Relaxed point defects in Li5Sr2Pd5 (Pmmm)

Each is one defect in a periodic cell, named by the atoms that it adds and removes. Nearby atoms may have rearranged, and its site needn't be the most stable one. Unless it was free, the lattice is the bulk crystal's, which may come from another functional.

One interstitial Cl atom (ClLi30Pd30Sr12), relaxed in r2SCAN with the lattice free:
73
Lattice="0 -5.6015 -9.574 0 0 19.1481 -12.5142 0 0" pbc="T T T"
Li -6.121 -5.597 -7.708
Li -2.021 -5.597 -7.708
Li -10.328 -5.579 -7.267
Sr -4.071 -5.588 -4.807
Cl -10.328 -5.021 -4.807
Li -10.328 -2.988 -3.357
Li -6.125 -2.857 -3.25
Li -2.018 -2.857 -3.25
Li -10.328 -5.579 -2.346
Pd -12.402 -1.368 -2.339
Pd -8.255 -1.368 -2.339
Pd -12.501 -4.086 -2.164
Pd -8.156 -4.086 -2.164
Pd -4.071 -4.103 -2.216
Li -6.121 -5.597 -1.905
Li -2.021 -5.597 -1.905
Li -12.352 -5.588 -0.056
Li -8.305 -5.588 -0.056
Li -4.071 -5.598 -0.015
Sr -10.328 -2.784 -0.019
Sr -6.181 -2.796 -0.017
Sr -1.962 -2.796 -0.017
Li -6.179 -5.594 1.74
Li -1.963 -5.594 1.74
Li -10.328 -5.595 1.772
Pd -12.466 -1.488 2.161
Pd -8.19 -1.488 2.161
Pd -4.071 -1.485 2.184
Pd -12.399 -4.21 2.33
Pd -8.258 -4.21 2.33
Pd -4.071 -4.22 2.318
Li -6.14 -2.725 3.218
Li -2.003 -2.725 3.218
Li -10.328 -2.623 3.284
Sr -10.328 -5.579 4.767
Sr -6.164 -5.594 4.767
Sr -1.979 -5.594 4.767
Pd -12.448 -3.014 4.767
Pd -8.209 -3.014 4.767
Pd -4.071 -2.998 4.767
Sr -7.699 -0.009 4.767
Sr -0.443 -0.009 4.767
Li -6.14 -2.725 6.317
Li -2.003 -2.725 6.317
Li -10.328 -2.623 6.25
Pd -12.399 -4.21 7.205
Pd -8.258 -4.21 7.205
Pd -4.071 -4.22 7.216
Pd -12.466 -1.488 7.373
Pd -8.19 -1.488 7.373
Pd -4.071 -1.485 7.351
Li -10.328 -5.595 7.763
Li -6.179 -5.594 7.795
Li -1.963 -5.594 7.795
Li -12.352 -5.588 9.591
Li -8.305 -5.588 9.591
Li -4.071 -5.598 9.55
Sr -10.328 -2.784 9.553
Sr -6.181 -2.796 9.552
Sr -1.962 -2.796 9.552
Pd -12.501 -4.086 11.699
Pd -8.156 -4.086 11.699
Pd -4.071 -4.103 11.75
Pd -12.402 -1.368 11.874
Pd -8.255 -1.368 11.874
Pd -4.071 -1.364 11.887
Li -6.125 -2.857 12.784
Li -2.018 -2.857 12.784
Li -10.328 -2.988 12.891
Pd -4.071 -2.577 14.341
Pd -8.133 -2.478 14.341
Pd -0.009 -2.478 14.341
Pd -4.071 -1.364 16.796
